Relaxed structures from a DFT study of interstitial Ni at the threading mixed (a+c) dislocation in GaN (P63mc)

They can include metastable forms and reference structures, such as a clean host or a free molecule. Learned potentials proposed many of the starting structures, and made any amorphous part.

The defect in the dipole's cell (Ga336N336Ni, charge +1, net moment 1 μB), relaxed in r2SCAN:
673
Lattice="19.2073 -19.3712 2.4399 18.9034 19.3712 -3.2153 0 0 10.3674" pbc="T T T"
N 13.729 12.066 -2.034
N 21.72 9.219 -1.773
N 16.975 11.988 -1.813
N 23.351 12.001 -1.789
N 20.188 11.985 -1.735
N 15.495 14.831 -1.714
N 18.753 14.765 -1.617
N 21.942 14.766 -1.619
Ga 28.036 7.47 -1.529
Ga 13.69 10.149 -1.496
Ga 15.303 7.281 -1.356
Ga 26.454 10.176 -1.383
N 20.64 17.539 -1.41
N 17.458 17.568 -1.407
Ga 26.608 4.733 -1.156
Ga 24.912 7.437 -1.217
Ga 16.911 10.109 -1.237
Ga 23.308 10.166 -1.18
Ga 15.367 12.934 -1.234
Ga 24.95 12.925 -1.185
Ga 18.553 7.346 -1.13
Ga 21.758 7.394 -1.089
Ga 20.128 10.133 -1.132
Ga 18.598 12.895 -1.089
Ga 21.793 12.911 -1.074
Ga 23.496 4.663 -0.96
Ga 17.183 15.695 -0.953
Ga 20.328 4.616 -0.922
Ga 20.385 15.675 -0.912
Ga 28.571 2.098 -0.816
Ga 22.28 1.876 -0.661
Ga 25.425 1.944 -0.74
Ga 19.095 18.451 -0.689
Ga 35.344 0.96 -0.618
Ga 32.224 1.214 -0.602
Ga 19.128 1.827 -0.64
N 32.559 4.768 -0.41
N 7.084 4.648 -0.272
Ga 12.849 0.54 -0.13
Ga 34.164 3.767 -0.127
N 10.36 4.579 -0.098
Ga 9.885 0.846 0.034
Ga 6.738 0.918 0.046
N 8.869 7.406 -0.046
Ga 3.575 0.924 0.061
N 10.539 10.229 0.144
Ga 29.436 -3.545 0.237
N 29.549 4.819 0.238
N 31.291 -4.367 0.26
Ga 16.787 -3.797 0.298
Ga 5.448 3.701 0.269
Ga 8.658 3.668 0.341
N 12.126 7.322 0.251
N 13.733 4.4 0.424
N 27.979 7.487 0.408
Ga 7.214 6.475 0.462
N 13.744 10.152 0.475
Ga 11.932 3.573 0.569
N 15.337 7.269 0.615
N 26.41 10.195 0.56
N 12.207 -4.765 0.713
Ga 31.179 4.092 0.687
Ga 10.431 6.413 0.661
N 24.889 7.432 0.728
N 16.933 10.111 0.728
N 15.411 12.953 0.736
Ga 15.4 -6.584 0.816
Ga 31.294 -6.268 0.826
N 26.583 4.712 0.784
N 18.57 7.327 0.832
N 20.125 10.136 0.824
N 23.285 10.175 0.77
N 24.905 12.956 0.763
N 10.65 -7.429 0.869
N 17.123 4.5 0.926
Ga 29.606 6.631 0.857
N 21.757 7.384 0.864
Ga 12.091 9.196 0.913
N 18.598 12.915 0.871
N 21.767 12.934 0.879
N 33.464 -1.679 1.029
N 20.352 4.586 1.036
N 23.502 4.645 0.989
Ga 13.68 6.281 1.044
Ga 28.023 9.292 1.042
N 17.201 15.73 1.005
N 20.36 15.71 1.042
N 28.63 2.038 1.124
N 7.559 -7.377 1.227
Ga 13.849 -4.054 1.172
N 25.443 1.927 1.215
Ga 15.303 9.147 1.23
Ga 13.76 11.99 1.167
Ga 12.282 -6.576 1.319
N 9.232 -4.659 1.259
Ga 33.11 -3.559 1.326
N 30.282 -0.467 1.331
N 35.354 1.018 1.343
N 32.244 1.336 1.321
N 16.001 1.642 1.342
N 19.152 1.784 1.318
N 22.305 1.849 1.295
Ga 26.499 6.555 1.291
Ga 24.885 9.262 1.332
N 19.062 18.495 1.264
Ga 28.179 3.866 1.373
Ga 16.961 6.389 1.416
Ga 18.529 9.19 1.426
Ga 16.977 11.96 1.405
Ga 23.356 11.998 1.445
Ga 10.698 -9.229 1.482
N 6.172 -4.6 1.497
N 27.192 -0.72 1.465
Ga 20.192 6.452 1.547
Ga 23.366 6.497 1.506
Ga 21.727 9.23 1.459
Ga 20.184 11.974 1.492
Ga 15.576 14.782 1.489
N 11.202 -1.979 1.556
N 21.045 -0.955 1.63
N 24.175 -0.897 1.578
Ga 15.585 3.514 1.577
Ga 18.762 14.74 1.604
Ga 21.934 14.75 1.611
N 8.063 -1.842 1.684
N 14.755 -1.365 1.69
N 17.884 -1.053 1.703
Ga 18.799 3.654 1.734
Ga 21.981 3.71 1.749
Ga 25.109 3.774 1.65
Ga 9.172 -6.495 1.77
Ga 10.836 -3.817 1.841
N 4.905 -1.825 1.769
Ga 35.139 -0.868 1.77
N 12.829 0.573 1.799
N 34.141 3.857 1.806
Ga 17.46 17.535 1.82
Ga 20.625 17.517 1.818
N 22.97 -3.701 1.899
N 26.073 -3.633 1.875
Ga 32.089 -0.592 1.862
Ga 27.083 1.13 1.941
N 19.847 -3.746 1.993
N 3.599 0.948 2.016
N 6.761 0.947 2
N 9.899 0.889 1.985
Ga 23.932 0.976 2.004
Ga 30.362 1.512 1.988
N 23.07 -14.722 2.127
N 24.809 -6.451 2.147
Ga 7.777 -3.701 2.133
N 29.106 -3.374 2.128
Ga 28.848 -1.43 2.08
Ga 17.655 0.834 2.089
Ga 20.783 0.919 2.052
Ga 33.854 2.005 2.135
N 19.896 -14.724 2.19
N 23.269 -9.226 2.248
N 21.616 -6.488 2.166
N 16.761 -3.881 2.235
Ga 14.65 0.58 2.241
N 5.473 3.727 2.227
N 21.629 -11.981 2.263
N 24.829 -11.967 2.254
N 20.091 -9.251 2.343
N 26.488 -9.201 2.321
N 28.043 -6.421 2.292
Ga 4.647 -3.684 2.264
Ga 22.665 -1.829 2.341
Ga 25.795 -1.749 2.305
N 8.688 3.705 2.303
N 16.771 -14.67 2.372
N 18.47 -11.976 2.418
N 18.471 -6.54 2.352
Ga 19.528 -1.881 2.415
Ga 12.876 -1.396 2.398
Ga 9.71 -0.997 2.384
N 7.238 6.497 2.422
Ga 19.616 -18.453 2.538
Ga 16.379 -2.035 2.517
Ga 3.359 -0.918 2.502
Ga 6.529 -0.923 2.457
N 11.963 3.601 2.527
N 31.06 3.772 2.502
N 16.937 -9.26 2.6
Ga 24.57 -4.576 2.625
Ga 27.637 -4.553 2.589
N 10.466 6.433 2.627
Ga 21.478 -15.683 2.727
N 15.333 -11.942 2.73
Ga 21.452 -4.623 2.661
Ga 11.564 1.703 2.717
Ga 2.051 1.849 2.742
Ga 8.388 1.823 2.731
Ga 5.218 1.857 2.719
Ga 18.336 -15.681 2.835
Ga 23.23 -7.372 2.822
N 15.342 -6.56 2.754
N 31.402 -6.277 2.839
Ga 18.373 -4.685 2.837
Ga 32.678 4.693 2.834
N 29.546 6.564 2.792
Ga 20.062 -12.92 2.934
Ga 23.224 -12.906 2.852
Ga 21.696 -10.154 2.926
Ga 24.873 -10.126 2.909
Ga 20.084 -7.414 2.931
Ga 26.43 -7.34 2.894
Ga 7.103 4.62 2.95
N 12.129 9.19 2.885
N 13.791 -9.237 2.991
N 13.728 -3.775 2.99
N 13.739 6.29 3.022
N 27.975 9.259 2.982
Ga 18.552 -10.167 3.102
Ga 28.091 -10.105 3.054
Ga 10.362 4.532 3.114
N 13.805 11.97 3.134
Ga 16.937 -12.893 3.161
N 12.207 -11.889 3.174
Ga 16.968 -7.442 3.216
Ga 29.703 -7.253 3.195
N 26.45 6.504 3.234
Ga 8.854 7.384 3.169
N 15.344 9.133 3.201
N 12.22 -6.522 3.258
Ga 15.315 -4.721 3.313
N 33.226 -3.54 3.301
N 28.094 3.762 3.313
N 24.861 9.242 3.277
Ga 10.496 10.192 3.346
Ga 15.415 -10.143 3.427
N 10.643 -9.199 3.422
N 16.992 6.366 3.381
N 18.549 9.182 3.386
N 21.725 9.217 3.411
N 17.008 11.964 3.369
N 20.202 11.977 3.448
N 23.357 11.999 3.394
N 15.538 3.518 3.52
Ga 29.683 4.774 3.463
N 20.188 6.426 3.504
N 23.339 6.462 3.455
Ga 12.083 7.287 3.46
N 15.648 14.794 3.456
Ga 13.83 -12.801 3.567
N 25.056 3.717 3.597
N 18.803 14.755 3.564
N 21.959 14.763 3.564
Ga 13.844 -7.44 3.653
N 9.112 -6.456 3.712
N 35.127 -0.824 3.722
N 18.767 3.62 3.693
N 21.941 3.666 3.703
Ga 13.762 4.41 3.657
Ga 28.039 7.47 3.651
Ga 13.723 10.096 3.701
Ga 12.271 -10.097 3.849
Ga 31.731 -4.608 3.796
N 10.74 -3.733 3.775
N 32.103 -0.588 3.787
Ga 15.313 7.262 3.831
Ga 26.456 10.176 3.8
N 20.656 17.538 3.774
N 17.495 17.56 3.78
N 27.049 1.072 3.906
N 30.307 1.37 3.937
Ga 16.925 10.092 3.95
Ga 15.409 12.905 3.949
Ga 12.354 -4.721 3.959
N 28.801 -1.417 3.982
N 17.613 0.791 4.038
N 20.74 0.868 4.006
N 23.889 0.923 3.962
Ga 26.612 4.736 4.025
Ga 24.913 7.437 3.967
Ga 23.311 10.165 4.004
Ga 24.953 12.925 3.998
Ga 10.716 -7.407 4.113
N 7.711 -3.651 4.078
N 33.833 2.08 4.092
Ga 17.085 4.546 4.142
Ga 18.558 7.34 4.055
Ga 21.76 7.394 4.096
Ga 20.134 10.128 4.052
Ga 18.617 12.887 4.095
Ga 21.8 12.909 4.11
N 4.599 -3.644 4.213
Ga 29.257 -3.265 4.165
N 14.614 0.55 4.173
Ga 23.496 4.668 4.226
Ga 17.254 15.683 4.245
N 22.634 -1.882 4.296
N 25.784 -1.808 4.265
Ga 33.492 -1.733 4.273
N 12.824 -1.324 4.333
N 9.652 -0.944 4.343
Ga 20.33 4.615 4.262
Ga 20.41 15.673 4.274
N 19.487 -1.936 4.369
N 6.472 -0.876 4.412
Ga 28.605 2.109 4.359
N 19.634 -18.422 4.493
Ga 7.586 -7.375 4.468
Ga 9.263 -4.684 4.504
N 16.381 -2.114 4.467
N 3.311 -0.876 4.456
Ga 19.13 1.826 4.545
Ga 22.282 1.88 4.525
Ga 25.422 1.965 4.457
Ga 19.113 18.451 4.497
N 21.425 -4.662 4.613
N 24.61 -4.601 4.587
N 27.815 -4.505 4.58
Ga 30.313 -0.527 4.579
Ga 35.346 0.963 4.563
Ga 32.19 1.247 4.554
Ga 15.981 1.715 4.566
N 21.496 -15.658 4.681
Ga 6.17 -4.615 4.734
N 11.502 1.788 4.675
N 2.002 1.891 4.695
N 5.174 1.897 4.673
N 8.349 1.872 4.688
N 18.341 -15.647 4.785
N 23.237 -12.885 4.807
N 23.224 -7.381 4.777
N 18.305 -4.742 4.781
Ga 11.151 -2.068 4.79
Ga 24.172 -0.864 4.811
Ga 27.254 -0.696 4.775
N 32.604 4.819 4.767
N 20.057 -12.903 4.883
N 21.688 -10.148 4.877
N 24.891 -10.109 4.867
N 20.046 -7.43 4.878
N 26.476 -7.314 4.856
Ga 8.035 -1.876 4.911
Ga 14.731 -1.282 4.93
Ga 17.87 -0.992 4.927
Ga 21.033 -0.917 4.86
N 7.084 4.647 4.912
N 18.52 -10.164 5.046
N 28.12 -10.102 5.019
Ga 4.882 -1.847 4.997
N 16.91 -12.866 5.103
Ga 22.983 -3.665 5.138
Ga 26.177 -3.598 5.145
Ga 12.85 0.54 5.053
Ga 34.176 3.777 5.053
N 10.361 4.577 5.086
N 8.867 7.398 5.136
N 16.902 -7.471 5.158
N 29.761 -7.266 5.171
Ga 19.848 -3.706 5.228
Ga 9.886 0.846 5.218
Ga 3.577 0.924 5.245
Ga 6.738 0.918 5.23
Ga 18.098 -17.511 5.25
N 15.2 -4.811 5.25
N 10.537 10.195 5.319
Ga 19.955 -14.756 5.423
Ga 23.109 -14.746 5.356
N 15.362 -10.158 5.367
Ga 21.623 -6.459 5.396
Ga 24.805 -6.418 5.366
N 29.527 4.84 5.407
N 12.128 7.313 5.434
N 13.765 -12.838 5.504
Ga 21.663 -11.988 5.496
Ga 24.843 -11.969 5.48
Ga 23.28 -9.209 5.479
Ga 26.485 -9.174 5.544
Ga 28.06 -6.312 5.515
Ga 16.789 -3.796 5.482
Ga 5.448 3.7 5.453
Ga 8.658 3.667 5.524
Ga 16.86 -14.71 5.615
Ga 20.122 -9.238 5.58
N 13.77 -7.475 5.593
Ga 18.496 -6.508 5.592
N 13.736 4.396 5.609
Ga 7.213 6.472 5.646
N 27.972 7.494 5.592
Ga 18.529 -11.987 5.657
N 31.823 -4.637 5.685
N 13.748 10.143 5.672
N 26.408 10.197 5.744
N 12.209 -10.128 5.788
Ga 16.989 -9.264 5.841
Ga 11.933 3.572 5.753
Ga 31.191 4.213 5.804
Ga 10.431 6.41 5.844
N 15.341 7.265 5.803
N 12.208 -4.765 5.896
N 24.891 7.427 5.912
N 16.934 10.108 5.914
N 15.401 12.944 5.915
N 24.903 12.957 5.947
Ga 15.406 -11.968 5.969
Ga 15.402 -6.583 5.999
Ni 30.723 -3.201 5.991
N 26.589 4.701 5.968
Ga 29.596 6.647 6.038
N 18.573 7.325 6.017
N 21.762 7.379 6.049
N 20.127 10.134 6.009
N 23.285 10.174 5.954
N 10.651 -7.428 6.052
Ga 31.382 -6.462 6.109
N 17.128 4.498 6.112
Ga 12.094 9.188 6.096
N 18.595 12.912 6.054
N 21.765 12.933 6.063
Ga 13.851 -9.262 6.235
N 33.548 -1.696 6.228
N 20.359 4.582 6.221
N 23.518 4.63 6.177
Ga 13.682 6.279 6.228
Ga 28.019 9.296 6.227
N 17.171 15.716 6.204
N 20.35 15.707 6.229
N 30.441 -1.285 6.335
N 28.72 2.014 6.324
Ga 12.279 -11.919 6.417
N 7.561 -7.377 6.41
N 9.235 -4.658 6.443
Ga 13.849 -4.054 6.355
N 25.508 1.885 6.415
Ga 15.3 9.149 6.417
Ga 13.735 12.01 6.361
N 19.053 18.491 6.45
Ga 12.283 -6.575 6.503
N 35.355 1.01 6.522
N 32.162 1.237 6.513
N 16.006 1.641 6.526
N 19.164 1.782 6.503
N 22.33 1.84 6.482
Ga 28.18 3.848 6.55
Ga 26.5 6.548 6.474
Ga 24.885 9.26 6.515
Ga 33.356 -3.597 6.591
Ga 16.963 6.388 6.601
Ga 18.529 9.19 6.61
Ga 21.728 9.228 6.643
Ga 16.967 11.963 6.587
Ga 23.355 11.998 6.629
Ga 10.698 -9.227 6.664
N 6.178 -4.6 6.681
N 11.205 -1.979 6.74
N 27.406 -0.855 6.729
Ga 20.195 6.449 6.732
Ga 23.372 6.488 6.69
Ga 20.181 11.974 6.676
Ga 15.508 14.771 6.689
N 21.073 -0.96 6.816
N 24.237 -0.915 6.764
Ga 15.587 3.513 6.76
Ga 25.128 3.745 6.837
Ga 18.744 14.738 6.791
Ga 21.928 14.75 6.796
N 8.067 -1.842 6.867
N 14.761 -1.363 6.875
N 17.897 -1.054 6.888
Ga 18.804 3.651 6.918
Ga 21.991 3.703 6.933
Ga 9.173 -6.495 6.953
Ga 10.838 -3.816 7.024
N 4.912 -1.825 6.952
Ga 35.177 -0.873 6.96
Ga 32.074 -0.667 7.047
N 12.832 0.574 6.983
N 34.121 3.818 6.986
Ga 17.445 17.529 7.003
Ga 20.619 17.515 7.002
N 23.038 -3.704 7.091
N 26.296 -3.674 7.114
Ga 27.189 1.049 7.125
N 18.047 -17.461 7.204
N 19.874 -3.746 7.178
N 3.601 0.949 7.2
N 6.763 0.947 7.184
N 9.9 0.89 7.169
Ga 20.799 0.915 7.237
Ga 23.969 0.961 7.189
N 23.072 -14.721 7.31
N 21.627 -6.485 7.347
N 24.825 -6.456 7.322
Ga 7.781 -3.7 7.316
Ga 17.663 0.833 7.272
Ga 30.488 1.913 7.293
Ga 33.835 1.955 7.301
N 19.901 -14.722 7.373
N 21.632 -11.978 7.447
N 24.832 -11.964 7.437
N 23.274 -9.22 7.433
N 16.772 -3.879 7.418
Ga 4.656 -3.684 7.448
Ga 14.653 0.58 7.424
N 5.472 3.726 7.411
N 20.096 -9.246 7.527
N 26.495 -9.197 7.504
N 18.478 -6.536 7.535
N 28.083 -6.419 7.491
Ga 22.707 -1.833 7.526
Ga 25.874 -1.786 7.481
Ga 29.02 -1.795 7.507
N 8.689 3.706 7.487
N 16.784 -14.662 7.559
N 18.477 -11.97 7.602
N 29.75 -3.692 7.615
Ga 19.546 -1.881 7.598
Ga 12.879 -1.396 7.582
Ga 9.712 -0.997 7.568
Ga 6.533 -0.923 7.641
N 31.046 3.796 7.623
N 7.236 6.495 7.606
Ga 19.617 -18.451 7.721
Ga 16.387 -2.034 7.7
Ga 3.367 -0.918 7.687
N 11.964 3.602 7.711
N 16.945 -9.251 7.783
Ga 21.492 -4.619 7.842
Ga 24.685 -4.577 7.796
N 10.466 6.435 7.811
Ga 21.48 -15.682 7.911
N 15.35 -11.922 7.911
N 15.345 -6.556 7.937
Ga 11.566 1.703 7.901
Ga 2.052 1.849 7.926
Ga 8.39 1.824 7.915
Ga 5.219 1.857 7.903
Ga 18.342 -15.679 8.019
Ga 23.226 -12.904 8.035
Ga 23.241 -7.364 8.005
Ga 18.388 -4.681 8.019
Ga 28.02 -4.542 7.959
Ga 32.691 4.673 8.03
N 29.546 6.558 7.975
Ga 20.066 -12.918 8.117
Ga 21.7 -10.15 8.11
Ga 24.877 -10.121 8.09
Ga 20.091 -7.408 8.113
Ga 26.447 -7.324 8.057
N 31.389 -6.377 8.052
Ga 7.103 4.619 8.134
N 12.122 9.197 8.07
Ga 28.088 -10.116 8.238
N 13.794 -9.233 8.175
N 13.731 -3.774 8.173
N 13.737 6.296 8.206
N 27.974 9.258 8.166
Ga 16.944 -12.886 8.345
Ga 18.556 -10.162 8.286
Ga 10.362 4.534 8.298
N 12.21 -11.883 8.361
Ga 16.974 -7.435 8.4
Ga 29.7 -7.304 8.385
N 12.221 -6.52 8.442
N 26.45 6.5 8.417
Ga 8.853 7.383 8.353
N 15.32 9.166 8.387
Ga 15.32 -4.717 8.495
N 33.174 -3.567 8.516
N 28.095 3.755 8.492
N 24.859 9.241 8.461
Ga 10.496 10.194 8.538
Ga 15.424 -10.13 8.611
N 10.641 -9.197 8.606
N 16.984 6.377 8.565
N 23.338 6.459 8.639
Ga 12.083 7.294 8.644
N 18.538 9.192 8.571
Ga 31.386 -4.463 8.655
N 15.536 3.521 8.702
Ga 29.664 4.789 8.676
N 20.184 6.429 8.688
Ga 13.851 -12.764 8.753
Ga 13.846 -7.436 8.837
N 25.059 3.702 8.78
Ga 13.761 4.414 8.84
N 9.111 -6.455 8.896
N 35.109 -0.83 8.913
N 18.764 3.622 8.876
N 21.94 3.663 8.885
Ga 12.272 -10.09 9.031
N 10.741 -3.733 8.959
N 32.063 -0.602 8.978
Ga 12.357 -4.719 9.143
N 23.887 0.91 9.143
N 27.059 1.02 9.066
N 30.296 1.387 9.115
N 17.611 0.79 9.221
N 20.738 0.865 9.189
N 33.835 2.067 9.248
Ga 10.716 -7.405 9.297
N 7.71 -3.651 9.262
Ga 17.081 4.552 9.324
N 4.595 -3.644 9.398
N 25.776 -1.838 9.425
Ga 33.463 -1.758 9.433
N 14.613 0.55 9.357
N 22.633 -1.888 9.478
N 28.898 -1.717 9.452
N 12.823 -1.323 9.517
N 9.651 -0.944 9.527
N 16.38 -2.115 9.65
N 19.485 -1.939 9.551
N 3.307 -0.876 9.641
N 6.471 -0.876 9.596
N 19.635 -18.421 9.677
Ga 7.584 -7.374 9.652
Ga 9.263 -4.683 9.687
N 24.608 -4.623 9.749
Ga 15.98 1.716 9.748
N 21.422 -4.667 9.792
Ga 30.284 -0.5 9.784
N 21.494 -15.659 9.864
Ga 6.167 -4.614 9.918
N 27.887 -4.552 9.932
Ga 27.266 -0.749 9.913
N 11.502 1.789 9.859
N 2 1.889 9.879
N 5.173 1.897 9.857
N 8.349 1.873 9.871
N 18.337 -15.651 9.969
N 23.233 -12.889 9.99
N 24.881 -10.121 10.048
N 23.215 -7.386 9.961
N 26.441 -7.346 10.024
N 18.302 -4.745 9.963
Ga 11.151 -2.067 9.974
Ga 21.031 -0.92 10.042
Ga 24.175 -0.875 9.992
N 20.053 -12.906 10.067
N 21.682 -10.152 10.061
N 20.04 -7.434 10.061
Ga 8.034 -1.876 10.095
Ga 14.73 -1.282 10.112
Ga 17.869 -0.993 10.11
N 18.514 -10.171 10.231
N 28.116 -10.106 10.206
Ga 4.879 -1.847 10.181
N 16.9 -12.881 10.288
N 16.899 -7.475 10.342
Ga 22.982 -3.674 10.309
Ga 26.158 -3.613 10.293
Ga 18.097 -17.513 10.435
N 29.729 -7.287 10.36
N 15.198 -4.813 10.432
Ga 19.846 -3.709 10.409
Ga 23.107 -14.749 10.539
Ga 19.951 -14.758 10.608
N 15.357 -10.168 10.553
Ga 21.617 -6.462 10.58
Ga 24.794 -6.427 10.551
N 13.757 -12.862 10.692
Ga 21.659 -11.991 10.68
Ga 24.838 -11.975 10.663
Ga 23.274 -9.214 10.661
Ga 26.471 -9.193 10.724
Ga 28.017 -6.407 10.7
Ga 16.847 -14.728 10.796
Ga 18.521 -11.995 10.841
Ga 20.117 -9.242 10.763
N 13.768 -7.477 10.776
Ga 18.493 -6.511 10.776
N 12.208 -10.132 10.97
Ga 16.985 -9.269 11.026
Ga 15.401 -11.978 11.158
Ga 13.849 -9.264 11.42
Ga 12.278 -11.921 11.604
N 18.045 -17.465 12.388
